Relaxed surfaces of VAlP4O14 (P-1)

Miller indices refer to the conventional cell with roughly a = 8.3 Å, b = 8.0 Å, c = 8.3 Å, alpha = 111.9°, beta = 110.1°, gamma = 75.0°. A slab's termination, or an adsorbate's site, needn't be the most stable one. Unless it was free, the lattice is the bulk crystal's, which may come from another functional.

A (001) slab (4 Al, 56 O, 16 P and 4 V atoms), relaxed in r2SCAN+rVV10:
80
Lattice="7.9802 0 0 -2.1037 8.0629 0 0 0 29.8412" pbc="T T F"
O -1.398 5.617 7.055
O 3.452 1.548 7.301
P -0.907 5.511 8.418
O 5.233 0.335 8.647
P 3.969 1.345 8.644
O 0.146 4.297 8.564
O -0.296 6.699 9.138
O 4.692 2.68 9.203
O 2.498 3.948 9.285
O 5.446 7.907 9.285
O 5.854 4.95 9.358
O 0.798 2.095 9.507
Al 1.31 0.314 9.7
O 3.061 0.844 9.749
P 1.022 3.577 9.662
V 4.246 4.332 9.661
O 3.624 6.17 9.664
P 4.035 7.64 9.666
O 0.682 4.155 11.003
O 5.808 0.159 11.085
O 4.236 4.102 11.421
O 1.137 0.024 11.454
P 0.885 0.786 12.717
O 1.285 2.218 12.727
P 3.805 4.825 12.737
O 4.271 6.263 12.716
O 6.828 3.414 12.787
Al 0.621 3.971 12.838
O 1.839 7.445 12.817
V 5.67 0.016 12.887
O 2.366 4.651 13.023
O 5.051 1.71 13.093
O -0.009 5.744 13.068
O 7.407 0.587 13.183
P 5.783 2.942 13.742
P 0.672 6.91 13.689
O 4.629 4.052 13.845
O 1.751 0.049 13.854
O 0.619 3.795 14.712
O 3.499 7.794 14.739
O 6.176 2.624 15.129
O 1.192 6.688 15.102
O 2.166 2.367 15.996
O 5.044 6.37 15.988
P 1.012 3.476 16.099
P 4.02 7.572 16.152
O 1.744 4.709 16.748
O -0.612 5.832 16.658
O 6.804 0.675 16.773
O 4.429 1.768 16.818
Al 6.174 2.448 17.004
V 1.125 6.403 16.954
O 2.853 7.036 17.024
O 2.524 0.156 17.125
P 2.99 1.594 17.104
O -0.033 3.005 17.055
O 5.51 4.2 17.115
P 5.91 5.633 17.124
O 2.559 2.317 18.42
O 5.658 6.395 18.388
O 6.113 2.264 18.838
O 0.987 6.26 18.756
O 3.734 5.575 20.092
Al 5.485 6.105 20.141
O 3.171 0.249 20.177
V 2.549 2.087 20.18
P 5.773 2.842 20.179
P 0.656 6.842 20.175
O 5.997 4.324 20.334
O 0.941 1.468 20.484
O 4.297 2.471 20.556
O 2.103 3.739 20.638
O -0.755 6.575 20.556
O 4.987 7.783 20.703
P 2.826 5.074 21.197
O 1.562 6.084 21.194
O 6.649 2.122 21.277
P 7.702 0.908 21.423
O 3.343 4.871 22.541
O 0.213 0.802 22.786

A (001) slab (4 Al, 56 O, 16 P and 4 V atoms), relaxed in r2SCAN+rVV10:
80
Lattice="7.9802 0 0 -2.1037 8.0629 0 0 0 29.1777" pbc="T T F"
O 7.326 2.151 6.952
O 2.224 5.985 7.087
P 6.795 2.542 8.245
P 1.894 6.674 8.323
O 4.213 0.084 8.506
O 5.325 2.417 8.576
O -0.835 4.087 8.602
O 1.93 1.303 8.677
O 4.918 5.301 8.744
O 0.383 6.354 8.789
O -1.876 7.519 8.912
Al 3.674 1.774 8.952
O 3.076 3.563 9.012
V -1.249 5.761 9.014
P 0.798 0.785 9.522
O -0.426 1.806 9.494
P 3.708 4.812 9.532
O 2.666 5.991 9.614
O 3.756 1.624 10.709
O -1.361 5.631 10.747
O 1.156 0.568 10.964
O 4.148 4.633 11.028
O 0.127 4.242 12.048
O 5.214 0.242 12.079
P 4.094 1.363 12.126
P -0.88 5.438 12.209
O 4.801 2.627 12.71
O 2.419 3.71 12.694
O -0.183 6.652 12.697
O 5.391 7.666 12.716
Al 1.22 0.345 12.827
V 4.117 4.326 12.826
O 2.976 0.933 13.012
O 5.898 4.953 13.008
O 0.559 2.06 13.11
O 3.485 6.1 13.144
P 0.96 3.49 13.2
P 3.982 7.543 13.157
O 5.773 0.165 14.492
O 0.713 4.22 14.472
O 1.157 0.059 14.706
O 4.077 4.114 14.686
P 0.91 0.789 15.977
P 3.765 4.799 16.021
O 4.262 6.242 16.034
O 1.311 2.219 16.067
O 6.874 3.346 16.165
O 1.848 7.389 16.17
Al 0.65 3.935 16.351
V 3.629 8.016 16.351
O 7.431 0.57 16.484
O 5.049 1.653 16.467
O 2.355 4.676 16.462
O -0.051 5.69 16.481
P 0.646 6.904 16.969
O 1.743 0.038 17.129
P 5.756 2.917 17.052
O 4.636 4.038 17.098
O 3.598 7.71 18.149
O 0.714 3.711 18.214
O 1.127 6.711 18.431
O 6.094 2.655 18.468
O 5.08 6.351 19.564
P 4.038 7.53 19.646
O 2.296 2.473 19.683
P 1.072 3.494 19.656
O 6.774 0.716 20.166
Al 6.176 2.505 20.226
V 1.015 6.581 20.164
O 1.642 4.823 20.265
O -0.617 5.988 20.389
O 2.828 7.041 20.434
O -0.06 2.976 20.5
O 2.705 0.193 20.576
O 4.525 1.862 20.602
O 5.637 4.195 20.672
P 3.055 1.737 20.933
P 5.853 5.669 20.855
O 5.523 6.357 22.091
O 2.524 2.128 22.226

A (11-1) slab (4 Al, 56 O, 16 P and 4 V atoms), relaxed in r2SCAN+rVV10:
80
Lattice="9.1767 0 0 4.1429 8.6142 0 0 0 28.08" pbc="T T F"
O 4.661 4.197 7.379
O 1.928 1.186 7.91
O 9.03 3.278 8.031
P 3.935 3.606 8.48
O 7.862 8.048 8.521
O 4.271 1.953 8.564
O 2.417 3.625 8.568
P 3.178 0.84 8.687
V 10.039 2.524 8.936
O 6.501 5.543 9.624
O 9.015 1.237 9.683
Al 7.873 6.642 9.66
O 4.383 4.188 9.922
O 6.632 0.337 9.962
O 9.277 5.661 9.961
O 2.65 0.994 10.18
O 10.085 3.398 10.617
P 5.38 5.22 10.625
P 7.816 0.865 10.653
P 9.606 4.743 11.137
O 4.71 6.459 11.132
O 7.723 7.499 11.173
O 7.437 2.314 11.28
P 2.992 0.221 11.525
O 8.39 0.088 11.811
O 5.877 4.363 11.802
O 4.149 1.12 12.049
O 10.754 5.4 11.962
O 8.443 4.577 12.112
O 1.775 0.212 12.341
V 7.139 3.348 12.686
Al 4.534 7.597 12.733
O 12.333 6.604 13.349
O 5.779 2.293 13.387
P 4.391 1.693 13.521
P 11.03 5.912 13.485
O 8.326 2.289 13.673
O 5.824 6.612 13.669
O 3.314 2.671 13.789
O 9.882 6.878 13.839
O 6.969 4.468 14.241
O 0.218 0.061 14.291
O 4.383 0.443 14.407
O 11.028 4.734 14.411
P 8.318 1.039 14.559
P 5.821 5.434 14.595
O 6.93 0.439 14.693
O 4.518 4.742 14.731
Al 3.141 3.749 15.347
V 9.712 7.998 15.394
O 1.757 2.52 15.739
O 8.56 1.612 16.031
O 8.408 6.769 15.968
O 6.097 5.946 16.118
O 4.319 2.643 16.269
O 10.975 6.983 16.278
P 9.716 2.511 16.555
O 5.272 0.418 16.8
O 9.129 3.847 16.907
O 2.965 4.887 16.948
P 7.245 6.603 16.943
P 4.893 1.867 17.427
P 11.472 6.126 17.455
O 6.767 7.948 17.463
O 0.882 1.737 17.9
O 6.077 2.395 18.118
O 7.575 5.685 18.119
O 12.469 7.158 18.158
O 3.694 1.495 18.397
Al 8.978 4.704 18.42
O 10.351 5.803 18.456
V 2.67 0.208 19.144
P 9.531 1.892 19.393
O 8.438 0.779 19.516
O 5.258 7.721 19.512
O 8.99 3.298 19.559
P 3.74 7.74 19.6
O 7.821 8.068 20.049
O 1.604 1.546 20.17
O 12.19 7.149 20.701

A (02-1) slab (6 Al, 84 O, 24 P and 6 V atoms), relaxed in r2SCAN+rVV10 with the first 48 atoms held:
120
Lattice="8.3328 0 0 3.6686 15.1611 0 0 0 26.4865" pbc="T T F"
O 1.775 3.93 11.075
O 7.836 11.486 11.07
O 7.29 4.09 11.304
O 4.952 11.736 11.279
O 5.587 7.327 11.418
O 11.582 14.973 11.393
O 2.704 7.576 11.626
O 8.765 15.133 11.622
P 1.986 4.024 12.537
P 7.994 11.638 12.609
O 7.426 1.899 12.658
P 5.422 8.036 12.719
O 5.06 9.468 12.688
P 7.726 0.407 12.803
O 2.929 2.816 12.942
O 5.327 3.498 12.89
O 2.971 11.076 12.85
O 8.794 12.848 12.949
O 2.755 5.292 12.966
O 8.899 10.361 12.988
V 7.126 3.67 13.104
O 9.006 6.864 13.141
Al 4.838 11.275 13.075
O 6.688 14.461 13.178
O 9.04 3.882 13.345
O 6.693 11.446 13.308
V 2.587 7.075 13.383
Al 8.543 14.632 13.411
O 0.814 0.385 13.498
O 6.957 5.454 13.521
O 6.783 7.93 13.544
O 4.587 13.059 13.537
O 4.386 7.248 13.597
O 10.411 14.831 13.636
P 10.32 10.338 13.684
O 4.653 1.277 13.799
P 4.29 2.71 13.767
O 2.287 8.847 13.828
P 7.727 6.722 13.949
P 5.387 14.269 13.877
O 7.009 3.17 14.86
O 4.617 10.774 14.865
O 4.125 3.419 15.069
O 10.132 10.934 15.094
O 2.423 6.656 15.183
O 8.429 14.171 15.208
O 7.938 6.816 15.412
O 5.546 14.421 15.416
O 4.946 4.634 7.048
O 11.011 12.423 6.98
O 2.929 0.571 7.517
O 8.925 8.351 7.46
P 11.101 12.534 8.422
P 5.02 4.993 8.46
P 2.603 1.336 8.711
O 2.26 2.792 8.69
P 8.508 8.772 8.784
O 8.212 10.377 8.806
O 5.739 6.283 8.851
O 3.413 13.872 8.955
O 8.487 4.338 9.058
O 3.688 11.431 9.123
O 6.154 11.967 9.093
O 5.993 3.812 9.204
O 9.742 12.389 9.187
O 3.746 4.841 9.298
O 6.059 0.218 9.355
O 1.313 0.638 9.448
Al 2.002 4.48 9.395
O 3.701 7.825 9.388
V 7.961 11.985 9.402
O 7.331 8.184 9.511
V 7.949 0.338 9.695
O 1.676 6.28 9.702
Al 5.537 7.843 9.676
O 7.747 13.838 9.703
P 7.389 3.659 9.812
O 5.332 9.703 9.776
O 3.734 1.146 9.883
O 7.644 2.112 9.853
O 9.728 8.743 9.875
P 5.053 11.162 9.89
P 2.411 7.533 10.083
P 8.443 15.136 10.16
P 4.938 10.771 16.327
P 7.302 3.212 16.403
O 8.317 2.003 16.611
O 10.402 8.634 16.633
O 5.979 9.6 16.603
P 8.328 14.745 16.596
O 4.381 1.043 16.71
P 2.323 7.086 16.674
Al 4.176 2.903 16.811
O 8.036 4.466 16.784
V 10.097 10.408 16.792
O 5.634 12.069 16.783
O 2.381 2.562 16.976
O 8.4 10.108 17.038
O 6.012 2.921 17.098
Al 7.711 6.266 17.092
O 3.654 10.528 17.132
V 5.42 13.922 17.084
O 5.967 5.905 17.188
O 3.719 6.933 17.282
O 3.639 13.518 17.299
O 9.559 6.407 17.429
O 7.227 13.94 17.394
O 9.693 14.476 17.363
O 9.968 12.035 17.531
O 3.973 4.463 17.635
O 1.501 0.369 17.681
P 1.205 1.974 17.702
O 7.453 7.954 17.796
P 7.11 9.41 17.776
P 4.693 5.752 18.027
P 10.613 13.373 18.065
O 0.787 2.395 19.027
O 6.784 10.175 18.969
O 4.767 6.112 19.438
O 10.703 13.484 19.506

A (10-1) slab (4 Al, 56 O, 16 P and 4 V atoms), relaxed in r2SCAN+rVV10:
80
Lattice="7.9802 0 0 0.9514 9.5111 0 0 0 29.1009" pbc="T T F"
O 6.894 3.436 7.118
P 7.331 4.273 8.218
O 0.773 4.84 8.219
O 4.99 7.614 8.317
O 6.395 5.525 8.504
O 3.05 0.83 9.049
O 3.905 5.386 8.989
P 5.122 6.334 8.996
Al 2.197 5.007 9.244
O 7.156 3.464 9.629
O 2.229 3.44 9.998
O 5.099 1.899 10.145
P 3.822 0.952 10.269
O 1.583 6.146 10.417
O 5.556 6.555 10.541
V 6.692 2.346 10.876
O 5.278 9.162 10.947
O 0.536 2.243 11.429
P 1.964 2.842 11.36
O 3.394 7.509 11.426
O 1.106 8.322 11.425
O 2.989 1.628 11.492
O 6.61 0.678 11.649
P 1.97 6.999 11.602
V 5.161 7.612 11.909
O 6.077 3.362 12.161
P 8.038 8.956 12.421
O 2.249 3.78 12.486
O 6.894 7.932 12.51
O 1.712 6.403 12.936
O 5.052 6.156 13.065
O 7.842 4.605 13.359
O 4.445 8.657 13.497
P 6.77 3.602 13.593
O 8.693 9.262 13.718
Al 1.623 4.822 13.915
O 7.141 2.284 14.145
O 5.367 0.46 14.53
O 5.614 4.203 14.476
P 4.74 5.556 14.452
O 3.084 1.35 14.625
O 3.331 5.093 14.571
P 4.91 9.507 14.649
O 1.557 3.268 14.956
Al 7.075 0.731 15.186
O 0.956 5.802 15.383
P 1.928 1.951 15.508
O 5.204 6.407 15.604
O 0.856 0.947 15.742
O 4.597 8.908 16.036
O 7.937 8.661 16.165
O 6.449 1.773 16.615
O 2.756 7.132 16.591
P 1.611 6.108 16.68
O 2.621 2.191 16.94
V 4.489 7.452 17.192
O 2.088 4.875 17.452
P 7.68 8.065 17.499
O 5.709 3.925 17.609
P 6.734 2.711 17.74
O 8.162 3.31 17.671
O 8.543 6.742 17.675
O 6.255 7.555 17.675
V 2.006 3.207 18.225
O 4.371 5.901 18.154
O 4.093 8.509 18.56
O 8.066 8.918 18.684
P 4.875 4.601 18.832
O 3.599 3.654 18.956
O 6.469 2.113 19.103
O 1.542 2.089 19.472
Al 6.501 0.546 19.857
O 4.793 0.167 20.112
O 5.648 4.723 20.052
P 4.527 8.729 20.105
O 2.303 0.027 20.597
O 4.659 7.449 20.783
O 7.925 0.713 20.882
P 1.367 1.28 20.883
O 1.804 2.117 21.983

A (100) slab (4 Al, 56 O, 16 P and 4 V atoms), relaxed in r2SCAN+rVV10 with the first 42 atoms held:
80
Lattice="7.9802 0 0 -3.0551 7.7431 0 0 0 31.6003" pbc="T T F"
P 4.856 6.996 11.887
P 3.325 1.806 11.965
O 0.476 5.811 12.247
O 0.419 0.583 12.459
O 2.144 2.488 12.684
O 4.176 6.123 12.877
O 4.349 1.368 13.089
V 0.398 2.249 13.266
P 0.006 5.427 13.64
O 4.871 3.715 13.735
O 6.647 1.94 13.773
O 0.373 3.958 13.945
O -1.419 5.74 13.89
P 5.173 2.304 14.108
Al 4.825 5.407 14.504
O 0.851 6.283 14.671
O 1.024 1.578 14.838
O 3.062 5.142 15.029
O 4.846 7.121 15.229
O 4.802 1.853 15.477
P 1.999 5.926 15.721
P 0.306 0.648 15.88
O 5.483 4.721 16.123
O 2.384 7.196 16.371
O 7.223 1.432 16.571
O 1.281 4.996 16.762
O 1.453 0.291 16.929
Al 5.46 1.167 17.096
P 5.112 4.27 17.493
O 3.724 0.834 17.71
O 1.931 2.616 17.655
O 3.638 4.634 17.827
O 5.414 2.859 17.865
P 2.299 1.148 17.961
V 1.907 4.325 18.334
O -2.044 5.206 18.511
O 6.109 0.451 18.723
O 0.161 4.087 18.916
O 1.886 5.991 19.142
O 1.828 0.763 19.353
P -1.021 4.768 19.635
P 2.374 7.321 19.714
O 3.926 0.22 6.714
P 4.079 0.441 8.138
O 2.53 7.528 8.594
O 3.962 1.882 8.66
O 0.036 7.264 9.002
O -0.793 2.391 9.249
O 3.584 5.156 9.2
Al 3.314 3.322 9.522
O 1.583 3.21 9.739
P 2.941 6.47 9.668
O -0.33 4.777 9.92
P 0.079 3.217 10.084
O 1.732 6.17 10.485
V -0.148 6.387 10.565
O 3.913 7.293 10.62
O 3.978 2.872 11.092
O -1.907 6.376 11.134
O 2.962 0.528 11.278
O -0.113 2.992 11.611
O 2.417 3.582 19.989
O -0.658 6.046 20.322
O 4.212 0.199 20.466
O 6.306 3.702 20.508
V 2.453 0.188 21.035
O 3.317 7.025 20.981
O 0.572 0.404 21.115
P 2.226 3.358 21.517
O 2.634 1.797 21.681
P 7.344 0.104 21.932
O 0.721 3.364 21.862
Al -1.009 3.252 22.078
O 6.701 1.418 22.401
O 3.097 4.183 22.351
O -0.787 7.053 22.598
O -1.657 4.692 22.94
O 4.7 6.79 23.006
P -1.775 6.133 23.462
O -1.621 6.354 24.886

A (001) slab (6 Al, 84 O, 24 P and 6 V atoms), relaxed in r2SCAN+rVV10 with the first 44 atoms held:
120
Lattice="7.9802 0 0 -2.1037 8.0629 0 0 0 37.2828" pbc="T T F"
O 0.638 3.748 14.727
O 3.555 7.738 14.722
O 6.157 2.671 15.114
O 1.136 6.744 15.12
O 5.067 6.354 16.048
O 2.171 2.366 16.074
P 1.024 3.473 16.127
P 4.043 7.556 16.158
O 6.826 0.687 16.724
O 1.741 4.732 16.733
O 4.441 1.766 16.811
O -0.616 5.855 16.787
V 1.116 6.428 16.944
Al 6.178 2.448 16.962
O 2.861 7.053 17.012
O -0.04 3.025 17.071
O 2.546 0.168 17.198
P 3.016 1.612 17.182
O 5.52 4.193 17.174
P 5.891 5.634 17.229
O 2.649 2.311 18.509
O 5.589 6.383 18.482
O 6.131 2.176 18.801
O 1.091 6.247 18.774
O 3.298 0.328 20.085
P 5.829 2.924 20.053
O 6.2 4.365 20.109
P 0.723 6.947 20.101
O 3.78 5.533 20.211
O 0.879 1.505 20.271
V 2.624 2.131 20.339
Al 5.542 6.111 20.321
O 4.355 2.703 20.496
O 1.999 3.827 20.549
O -0.701 6.793 20.471
O 4.894 7.872 20.559
P 7.677 1.003 21.125
O 6.653 2.204 21.235
P 2.716 5.085 21.156
O 1.569 6.192 21.209
O 2.604 1.815 22.163
O 5.563 5.887 22.168
O 0.185 0.82 22.561
O 3.102 4.811 22.556
O -1.428 5.617 7.041
O 3.443 1.556 7.265
P -0.939 5.524 8.406
O 5.211 0.352 8.636
P 3.948 1.361 8.614
O 0.111 4.31 8.567
O -0.325 6.719 9.113
O 4.667 2.701 9.169
O 2.468 3.962 9.26
O 5.821 4.974 9.348
O 5.417 7.921 9.29
O 0.765 2.115 9.516
V 4.213 4.346 9.639
Al 1.285 0.332 9.681
O 3.032 0.868 9.715
P 0.995 3.597 9.662
O 3.591 6.186 9.656
P 4.004 7.655 9.664
O 0.678 4.185 11.004
O 5.768 0.176 11.079
O 1.14 0.029 11.435
O 4.189 4.094 11.397
P 0.878 0.803 12.688
O 1.283 2.233 12.692
P 3.785 4.836 12.71
O 4.262 6.269 12.659
O 6.823 3.417 12.77
Al 0.616 3.978 12.847
O 1.823 7.451 12.828
V 5.667 0.018 12.887
O 2.351 4.676 13.029
O 7.395 0.61 13.142
O 5.038 1.711 13.104
O -0.026 5.745 13.099
P 5.768 2.958 13.721
P 0.648 6.932 13.688
O 1.725 0.069 13.836
O 4.619 4.07 13.812
O 4.118 0.427 23.447
O -0.88 4.488 23.47
P 3.092 1.627 23.595
P 5.952 5.6 23.561
O 4.325 7.949 24.14
O 3.766 2.814 24.184
O -1.298 6.848 24.178
O 1.389 3.883 24.254
V 0.177 0.478 24.396
Al 3.124 4.581 24.436
O 1.917 1.107 24.455
O 4.898 5.141 24.513
O -0.522 2.289 24.624
P -0.046 3.723 24.573
O 2.456 6.325 24.591
P 2.862 7.756 24.595
O 4.703 0.467 25.848
O -0.449 4.465 25.886
O 0.076 0.32 26.204
O 3.062 4.373 26.278
Al 4.559 0.164 27.602
P 7.716 0.903 27.619
O 0.149 2.373 27.627
V -0.473 4.212 27.644
P 2.745 4.961 27.621
O 0.708 7.691 27.568
O 2.974 6.444 27.767
O 5.899 3.585 27.935
O 6.303 0.638 27.993
O 1.272 4.597 28.023
O -0.927 5.858 28.114
O 4.065 1.84 28.17
O 0.633 0.144 28.647
O 3.629 4.248 28.716
P -0.208 7.197 28.669
P 4.678 3.034 28.877
O 0.297 7.002 30.018
O 5.167 2.942 30.242
